Relaxed structures from a DFT study of gaseous Se(tBu)Cl; name: (tert-butyl)chloroselenium

They can include metastable forms and fragments. An ion may have rearranged or come apart. Learned potentials proposed many of the starting structures.

The neutral form of Se(tBu)Cl (4 C, 1 Cl, 9 H and 1 Se atoms, singlet), relaxed in ωB97X-D3(BJ):
15
pbc="F F F"
Se -0.52 2.056 -0.102
C 1.514 0.305 0.439
C 0.046 0.179 0.017
C -0.081 -0.496 -1.347
C -0.774 -0.547 1.08
H 1.949 -0.702 0.541
H 1.615 0.816 1.41
H 2.106 0.853 -0.312
H -1.127 -0.505 -1.688
H 0.525 0.023 -2.105
H 0.265 -1.541 -1.277
H -0.432 -1.593 1.161
H -1.842 -0.558 0.817
H -0.666 -0.066 2.064
Cl -2.577 1.777 -0.697

The cation of Se(tBu)Cl (4 C, 1 Cl, 9 H and 1 Se atoms, charge +1, doublet), relaxed in ωB97X-D3(BJ):
15
pbc="F F F"
Se -0.527 2.021 -0.105
C 1.521 0.309 0.44
C 0.057 0.139 0.019
C -0.095 -0.491 -1.364
C -0.793 -0.546 1.088
H 1.961 -0.695 0.542
H 1.621 0.811 1.416
H 2.114 0.852 -0.313
H -1.148 -0.553 -1.676
H 0.483 0.044 -2.133
H 0.298 -1.518 -1.305
H -0.416 -1.575 1.202
H -1.851 -0.609 0.796
H -0.713 -0.051 2.068
Cl -2.511 1.864 -0.673

The anion of Se(tBu)Cl (4 C, 1 Cl, 9 H and 1 Se atoms, charge -1, doublet), relaxed in ωB97X-D3(BJ):
15
pbc="F F F"
Se -0.417 2.138 -0.078
C 1.582 0.209 0.448
C 0.105 0.243 0.036
C -0.076 -0.425 -1.33
C -0.751 -0.465 1.088
H 1.928 -0.84 0.528
H 1.733 0.696 1.425
H 2.214 0.724 -0.293
H -1.123 -0.338 -1.654
H 0.561 0.06 -2.087
H 0.199 -1.496 -1.272
H -0.478 -1.537 1.148
H -1.816 -0.378 0.825
H -0.604 -0.01 2.081
Cl -3.058 1.418 -0.864
